Relaxed surfaces of B19N17O2Br5FSb4 (P1)

Miller indices refer to the conventional cell with roughly a = 4.3 Å, b = 7.0 Å, c = 22.6 Å, alpha = 89.4°, beta = 87.0°, gamma = 84.2°. A slab's termination, or an adsorbate's site, needn't be the most stable one. Unless it was free, the lattice is the bulk crystal's, which may come from another functional.

A (001) slab (19 B, 5 Br, 1 F, 17 N, 2 O and 4 Sb atoms), relaxed in r2SCAN+rVV10 with the first 28 atoms held:
48
Lattice="4.3232 0 0 0.7095 6.9992 0 0 0 35.2172" pbc="T T F"
N 0.761 2.721 11.587
B 3.642 2.72 11.585
B 1.481 1.615 12.17
N 2.923 1.615 12.17
N 0.761 0.506 12.748
B 3.643 0.508 12.749
B 2.19 6.399 13.329
N 3.632 6.397 13.327
N 1.47 5.29 13.909
B 4.351 5.293 13.911
B 2.189 4.184 14.494
N 3.631 4.188 14.497
N 1.469 3.077 15.076
B 4.351 3.08 15.075
N 3.629 1.973 15.649
B 2.188 1.969 15.657
N 1.467 0.851 16.223
B 4.35 0.875 16.234
B 2.895 6.754 16.816
N 4.338 6.767 16.812
N 2.175 5.627 17.41
B 0.728 5.674 17.401
O 4.328 4.638 17.937
B 2.975 4.592 18.002
Br 2.31 3.047 18.968
Br 0.375 0.28 20.404
Sb 3.599 5.688 21.551
Br 1.05 4.062 22.656
F 4.621 4.613 7.187
B 0.846 3.495 7.647
O 2.21 3.445 7.651
B 2.926 2.377 8.138
N 4.373 2.393 8.123
N 2.213 1.247 8.671
B 0.768 1.253 8.674
N 0.051 0.141 9.241
B 2.934 0.132 9.238
B 1.483 6.031 9.814
N 2.923 6.031 9.824
N 0.762 4.92 10.395
B 3.642 4.926 10.402
B 1.481 3.824 10.996
N 2.923 3.821 10.993
Sb 2.762 0.828 23.485
Sb 1.306 6.73 25.066
Br 2.994 3.461 25.937
Sb 0.451 1.828 27.04
Br 2.962 0.219 28.136

A (001) slab (19 B, 5 Br, 1 F, 17 N, 2 O and 4 Sb atoms), relaxed in r2SCAN+rVV10 with the first 30 atoms held:
48
Lattice="4.3232 0 0 0.7095 6.9992 0 0 0 35.202" pbc="T T F"
Br 1.498 2.942 12.76
Sb 3.274 1.259 13.793
Br 2.173 6.614 14.813
F 4.606 4.584 16.234
O 2.208 3.441 16.731
B 0.843 3.486 16.727
N 4.373 2.401 17.24
B 2.925 2.388 17.257
B 0.77 1.267 17.8
N 2.214 1.274 17.82
B 2.934 0.146 18.36
N 0.052 0.151 18.355
B 1.483 6.035 18.917
N 2.923 6.034 18.925
N 0.762 4.92 19.488
B 3.642 4.926 19.497
B 1.481 3.823 20.089
N 2.923 3.821 20.086
N 0.761 2.721 20.68
B 3.642 2.72 20.679
B 1.481 1.615 21.264
N 2.923 1.615 21.263
N 0.761 0.506 21.842
B 3.643 0.508 21.843
B 2.19 6.399 22.423
N 3.632 6.397 22.421
N 1.47 5.29 23.003
B 4.351 5.293 23.005
B 2.189 4.184 23.588
N 3.631 4.188 23.591
Br 3.934 6.832 7.148
Sb 2.127 5.234 8.26
Br 3.895 3.589 9.365
Sb 1.276 0.327 10.238
Sb 4.144 6.195 11.793
N 1.469 3.078 24.171
B 4.351 3.08 24.17
N 3.63 1.974 24.745
B 2.188 1.971 24.754
N 1.467 0.854 25.324
B 4.35 0.88 25.336
B 2.894 6.764 25.93
N 4.338 6.778 25.927
N 2.174 5.644 26.539
B 0.727 5.678 26.507
O 4.328 4.64 27.032
B 2.976 4.597 27.118
Br 2.321 3.055 28.083

A (016) slab (76 B, 20 Br, 4 F, 68 N, 8 O and 16 Sb atoms), relaxed in r2SCAN+rVV10 with the first 96 atoms held:
192
Lattice="4.3232 0 0 -1.5497 47.1308 0 0 0 30.92" pbc="T T F"
Sb 2.697 7.514 13.437
Br 2.207 2.466 13.59
Sb 3.983 0.494 13.701
B 3.62 19.602 13.712
O 0.65 19.673 13.676
B 1.373 20.839 13.696
N 2.82 20.794 13.681
N 0.66 22.081 13.696
B 3.54 22.068 13.694
B 1.381 23.33 13.712
N 2.821 23.314 13.692
B -0.78 24.567 13.724
N 0.661 24.574 13.718
B 1.382 25.821 13.738
N 2.824 25.818 13.737
Br 1.02 14.666 13.781
Br 2.955 17.783 13.83
B -0.78 27.069 13.751
N 0.663 27.07 13.755
B 1.383 28.321 13.763
N 2.824 28.319 13.76
B -0.778 29.571 13.775
N 0.663 29.57 13.773
B 1.383 30.821 13.791
N 2.825 30.82 13.788
B -0.778 32.071 13.806
N 0.663 32.071 13.806
B 1.383 33.321 13.816
N 2.825 33.321 13.817
B -0.778 34.572 13.82
N 0.664 34.571 13.815
B 1.383 35.824 13.822
N 2.826 35.822 13.811
B -0.776 37.075 13.836
N 0.664 37.071 13.844
Br 0.623 45.693 13.819
B 1.384 38.317 13.873
N 2.825 38.323 13.872
B -0.78 39.569 13.912
N 0.664 39.566 13.933
Sb 3.535 12.722 14.036
B 1.375 40.814 13.966
N 2.823 40.833 13.957
B -0.707 42.031 14.02
O 0.658 41.99 14.002
F -1.267 43.232 14.107
Br 0.986 10.766 14.237
Sb 0.532 5.785 14.283
Sb 3.407 13.676 16.758
Br 2.917 8.628 16.91
Sb 0.37 6.655 17.021
B 0.006 25.763 17.032
O 1.359 25.835 16.996
N -0.794 26.955 17.001
B 2.082 27.001 17.016
B -0.074 28.23 17.014
N 1.369 28.243 17.017
N -0.793 29.476 17.012
B 2.091 29.491 17.032
B -0.071 30.728 17.044
N 1.37 30.735 17.038
Br 2.882 4.724 17.139
Br 1.729 20.828 17.101
Br -0.658 23.945 17.15
N -0.79 31.979 17.057
B 2.092 31.982 17.058
B -0.07 33.23 17.071
N 1.372 33.232 17.075
N -0.789 34.481 17.081
B 2.092 34.483 17.083
B -0.069 35.732 17.096
N 1.373 35.732 17.093
N -0.789 36.982 17.109
B 2.093 36.983 17.111
B -0.069 38.232 17.126
N 1.373 38.232 17.126
N -0.789 39.482 17.137
B 2.093 39.483 17.136
B -0.069 40.734 17.14
N 1.373 40.733 17.136
N -0.788 41.984 17.131
B 2.092 41.985 17.142
B -0.066 43.237 17.157
N 1.373 43.232 17.164
N -0.789 44.485 17.192
B 2.094 44.478 17.193
B -0.071 45.731 17.232
O 2.917 1.02 17.323
B 1.552 1.062 17.34
N 1.374 45.728 17.253
N -0.791 46.994 17.278
B 2.085 46.975 17.286
F 0.992 2.263 17.427
Sb -0.079 18.883 17.356
Sb 1.241 11.947 17.603
Br 1.695 16.928 17.557
Br 4.024 2.72 7.322
Sb 2.215 0.774 7.392
Br 2.449 45.94 7.464
Sb 2.047 1.487 10.182
N 2.08 14.627 10.346
N -0.081 15.915 10.342
B 2.799 15.9 10.343
N 2.08 17.148 10.329
B 0.64 17.162 10.347
N -0.081 18.408 10.35
B 2.88 13.433 10.393
O -0.09 13.509 10.393
B 0.633 14.672 10.37
B 2.801 18.399 10.357
B 0.64 19.653 10.374
N 2.081 19.652 10.374
N -0.081 20.905 10.396
B 2.8 20.901 10.393
B 0.638 22.153 10.408
N 2.08 22.153 10.407
N -0.082 23.405 10.419
B 2.799 23.402 10.422
B 0.637 24.653 10.435
N 2.079 24.655 10.432
N -0.083 25.905 10.446
B 2.798 25.903 10.447
Br 0.326 8.485 10.462
Br 2.217 11.617 10.471
B 0.636 27.153 10.459
N 2.077 27.156 10.458
N -0.085 28.406 10.469
B 2.796 28.404 10.471
B 0.634 29.654 10.483
N 2.076 29.658 10.481
N -0.087 30.906 10.496
B 2.795 30.906 10.499
B 0.632 32.152 10.525
N 2.074 32.161 10.52
N -0.088 33.404 10.561
B 2.79 33.408 10.566
B 0.625 34.652 10.634
N 2.073 34.673 10.626
Sb 2.825 6.58 10.713
O -0.091 35.823 10.713
B 2.868 35.87 10.733
Br 0.277 4.603 10.941
F 2.32 37.071 10.857
Sb 2.65 46.845 10.935
Br 3.68 14.856 20.131
Sb -0.265 19.787 20.09
Sb 1.12 12.871 20.336
O 2.079 32.019 20.298
B 2.801 33.181 20.336
F 1.717 8.451 20.445
B 0.726 31.938 20.358
N -0.075 33.137 20.35
B 0.645 34.41 20.36
N 2.089 34.425 20.364
N -0.072 35.66 20.376
B 2.81 35.676 20.378
B 0.649 36.917 20.391
N 2.09 36.919 20.393
N -0.07 38.165 20.405
B 2.811 38.172 20.404
B 0.65 39.419 20.416
N 2.092 39.418 20.417
N -0.069 40.667 20.429
B 2.812 40.671 20.429
B 0.652 41.92 20.444
N 2.093 41.918 20.444
B 0.041 1.043 20.512
N 1.484 1.04 20.502
B 2.206 2.294 20.537
N 3.646 2.287 20.548
O 3.641 7.205 20.532
B 2.276 7.253 20.517
Br 0.072 30.127 20.489
N -0.068 43.168 20.462
B 2.814 43.171 20.461
B 0.653 44.421 20.478
N 2.094 44.418 20.479
N -0.067 45.669 20.493
B 2.814 45.671 20.49
B 0.653 46.922 20.499
N 2.095 46.919 20.496
B 0.044 3.536 20.574
N 1.484 3.54 20.579
B 2.203 4.789 20.588
N 3.647 4.784 20.616
B 0.035 6.034 20.578
N 1.483 6.051 20.58
Br 3.635 10.963 20.562
Sb 1.888 18.04 20.907
Br -0.072 20.801 23.542
Sb 1.714 18.841 23.673
Br -0.097 16.895 23.786

A (013) slab (57 B, 15 Br, 3 F, 51 N, 6 O and 12 Sb atoms), relaxed in r2SCAN+rVV10 with the first 98 atoms held:
144
Lattice="4.3232 0 0 0.645 30.3283 0 0 0 34.8214" pbc="T T F"
N 0.696 11.83 12.231
B 3.578 11.83 12.23
Br 1.536 1.879 12.3
B 1.416 13.01 12.645
N 2.858 13.011 12.64
B 2.201 3.635 12.786
O 3.554 3.715 12.776
N 0.697 14.195 13.047
N 1.401 4.771 13.148
B 3.577 14.192 13.058
B 4.277 4.81 13.177
B 1.419 15.369 13.482
N 2.858 15.363 13.488
B 2.121 5.971 13.579
N 3.564 5.982 13.585
Sb 2.633 27.366 13.716
N 0.697 16.537 13.926
B 3.579 16.53 13.925
Sb 4.79 25.456 13.947
N 1.402 7.149 13.986
B 4.285 7.157 14.01
B 2.124 8.321 14.428
N 3.565 8.33 14.424
B 1.415 17.7 14.373
N 2.859 17.69 14.392
N 0.695 18.879 14.831
B 3.57 18.858 14.833
N 1.405 9.498 14.851
B 4.287 9.501 14.853
B 2.125 10.675 15.275
N 3.567 10.676 15.279
B 1.488 19.99 15.284
O 2.853 19.957 15.253
Br 0.921 30.175 15.54
N 1.405 11.853 15.695
B 4.287 11.854 15.698
F 0.927 21.096 15.76
Sb 2.825 1.76 15.992
B 2.126 13.03 16.12
N 3.567 13.031 16.117
Br 2.818 23.515 16.297
Br 0.31 3.68 16.389
N 1.406 14.206 16.543
B 4.287 14.207 16.545
Sb 4.628 25.378 16.819
B 2.126 15.382 16.97
N 3.568 15.382 16.969
N 1.406 16.559 17.391
B 4.287 16.56 17.39
Br 2.852 27.277 17.362
Br 2.246 6.609 17.459
B 2.126 17.74 17.805
N 3.568 17.741 17.8
B 2.91 8.365 17.945
O 4.264 8.444 17.935
N 1.407 18.924 18.206
B 4.287 18.922 18.217
B 0.663 9.539 18.337
N 2.11 9.501 18.308
B 2.128 20.099 18.642
N 3.568 20.092 18.648
B 2.83 10.7 18.738
N 4.273 10.712 18.745
Sb 2.697 1.767 18.876
N 2.112 11.878 19.146
N 1.406 21.266 19.085
B 4.289 21.26 19.085
Sb 1.177 30.185 19.107
B 0.672 11.886 19.17
B 2.124 22.43 19.532
B 2.833 13.051 19.587
N 4.274 13.059 19.584
N 3.569 22.42 19.552
B 0.673 14.23 20.013
N 2.114 14.228 20.011
N 1.404 23.608 19.99
B 4.279 23.588 19.992
B 2.834 15.405 20.435
N 4.276 15.405 20.439
B 2.197 24.72 20.443
O 3.562 24.686 20.413
Br 0.986 4.576 20.7
B 0.673 16.584 20.858
N 2.115 16.583 20.854
F 1.637 25.826 20.92
Sb 3.535 6.489 21.152
B 2.835 17.76 21.28
N 4.277 17.76 21.277
Br 1.02 8.41 21.549
Br 3.527 28.244 21.456
B 0.674 18.936 21.705
N 2.115 18.936 21.702
Sb 1.015 30.107 21.979
B 2.835 20.111 22.13
N 4.277 20.111 22.129
Br 2.917 1.678 22.522
B 0.674 21.289 22.549
N 2.115 21.288 22.551
Br 1.478 27.489 7.102
B 2.137 29.226 7.637
O 3.492 29.297 7.671
N 0.694 0.041 7.988
B 3.57 0.077 8.025
B 1.413 1.246 8.4
N 2.856 1.26 8.404
N 0.694 2.43 8.794
B 3.578 2.438 8.816
B 1.416 3.604 9.23
N 2.857 3.613 9.227
N 0.696 4.781 9.657
B 3.578 4.782 9.659
B 1.416 5.954 10.087
N 2.858 5.956 10.092
Br 4.592 25.477 10.41
N 0.697 7.131 10.515
B 3.578 7.131 10.517
Sb 2.811 27.384 10.834
B 1.417 8.305 10.945
N 2.858 8.307 10.943
Br 4.62 29.287 11.292
N 0.697 9.481 11.373
B 3.578 9.48 11.375
B 1.417 10.653 11.805
N 2.858 10.655 11.805
B 2.835 22.466 22.974
N 4.277 22.466 22.97
B 0.673 23.642 23.402
N 2.116 23.644 23.392
B 2.837 24.814 23.841
N 4.277 24.805 23.849
Sb 3.378 6.454 24.03
Sb 1.213 4.543 24.281
B 0.675 25.973 24.288
N 2.115 25.977 24.294
B 2.833 27.15 24.717
N 4.278 27.138 24.743
B 0.665 28.328 25.12
N 2.113 28.345 25.128
B 2.906 29.499 25.465
O 4.271 29.451 25.463
F 1.701 0.326 25.794
Br 3.59 2.652 26.717
Sb 1.058 4.53 27.163
Br 3.629 6.473 27.59

A (015) slab (57 B, 15 Br, 3 F, 51 N, 6 O and 12 Sb atoms), relaxed in r2SCAN+rVV10 with the first 80 atoms held:
144
Lattice="4.3232 0 0 -2.2592 41.1035 0 0 0 28.3329" pbc="T T F"
O -0.06 12.405 11.248
B 2.91 12.331 11.277
N 2.11 13.522 11.343
B 0.663 13.566 11.361
N -0.05 14.804 11.462
B 2.83 14.791 11.459
B 0.672 16.047 11.579
N 2.112 16.033 11.557
N -0.049 17.287 11.685
B 2.833 17.279 11.69
B 0.673 18.528 11.806
N 2.114 18.525 11.805
N -0.047 19.772 11.923
B 2.834 19.771 11.919
B 0.673 21.018 12.033
N 2.115 21.016 12.03
N -0.046 22.262 12.144
B 2.835 22.262 12.146
B 0.674 23.508 12.262
N 2.115 23.507 12.26
N -0.046 24.752 12.378
B 2.835 24.752 12.378
B 0.674 25.997 12.489
N 2.115 25.997 12.49
B -1.488 27.244 12.594
N -0.046 27.243 12.59
B 0.673 28.491 12.697
N 2.116 28.491 12.686
B -1.485 29.737 12.813
N -0.046 29.732 12.82
B 0.675 30.972 12.95
N 2.116 30.979 12.949
B -1.49 32.217 13.089
N -0.045 32.213 13.111
B 0.666 33.454 13.244
N 2.114 33.473 13.237
O -0.052 34.623 13.375
B -1.416 34.663 13.396
Br -0.086 38.328 13.492
Sb 1.724 40.263 13.53
Br 2.207 1.135 13.579
F 2.346 35.853 13.58
Sb 2.697 6.179 13.835
Sb 0.532 4.387 14.537
Br 1.02 13.28 14.754
Br 0.986 9.355 14.894
Sb 3.535 11.321 14.852
Br 2.955 16.383 15.055
B -0.704 18.204 15.084
O 0.65 18.279 15.055
B 1.373 19.439 15.168
N 2.82 19.395 15.15
B -0.784 20.664 15.266
N 0.66 20.677 15.269
B 1.381 21.92 15.386
N 2.821 21.906 15.364
B -0.78 23.152 15.497
N 0.661 23.16 15.492
B 1.382 24.401 15.613
N 2.824 24.398 15.612
B -0.78 25.644 15.727
N 0.663 25.645 15.73
B 1.383 26.891 15.84
N 2.824 26.89 15.837
B -0.778 28.136 15.953
N 0.663 28.136 15.951
N -1.498 29.38 16.067
B 1.383 29.381 16.069
B -0.778 30.625 16.186
N 0.663 30.625 16.185
N -1.498 31.87 16.298
B 1.383 31.871 16.296
B -0.778 33.117 16.401
N 0.664 33.117 16.397
N -1.497 34.364 16.493
B 1.383 34.365 16.504
B -0.776 35.611 16.62
N 0.664 35.606 16.627
B 1.384 36.846 16.757
N -1.498 36.852 16.756
Br 4.019 1.556 7.172
Sb -0.058 40.734 7.24
Br 1.718 38.756 7.294
Br 1.544 4.629 7.397
B 2.208 6.443 7.473
O 3.561 6.519 7.48
N 1.408 7.636 7.525
B -0.039 7.679 7.552
B 2.127 8.905 7.624
N 3.57 8.92 7.624
N 1.408 10.15 7.712
B -0.032 10.162 7.731
B 2.129 11.394 7.844
N 3.57 11.403 7.837
B -0.032 12.641 7.965
N 1.409 12.641 7.963
N -0.753 13.887 8.089
B 2.128 13.883 8.084
B -0.034 15.13 8.201
N 1.408 15.131 8.2
N -0.754 16.377 8.312
B 2.127 16.374 8.314
B -0.035 17.62 8.425
N 1.407 17.622 8.424
N -0.756 18.867 8.536
B 2.126 18.865 8.537
B -0.036 20.11 8.648
N 1.405 20.113 8.647
N -0.757 21.358 8.758
B 2.124 21.356 8.759
B -0.038 22.6 8.871
N 1.404 22.604 8.87
N -0.759 23.847 8.985
B 2.123 23.847 8.988
B -0.04 25.087 9.113
N 1.402 25.095 9.11
N -0.76 26.331 9.25
B 2.118 26.336 9.256
B -0.047 27.57 9.423
N 1.4 27.591 9.417
O -0.763 28.73 9.596
B 2.196 28.776 9.618
F 1.647 29.964 9.833
Sb 2.042 0.339 10.034
Sb 1.938 39.649 10.731
Sb 2.829 5.449 11.043
Br 0.32 7.407 10.967
Br 0.286 3.485 11.087
Br 2.246 10.512 11.244
B -0.779 38.093 16.89
N 0.666 38.085 16.919
N -1.498 39.35 17.009
B 1.377 39.332 17.006
F 0.996 0.648 17.122
O 0.66 40.503 17.077
B -0.705 40.552 17.069
Sb 0.407 5.077 17.337
Br 2.967 7.075 17.297
Br 2.921 3.158 17.4
Sb 3.349 11.998 17.65
Sb 1.178 10.19 18.323
Br 3.516 8.821 21.1
Sb 1.005 10.768 21.144
Br 3.541 12.733 21.171
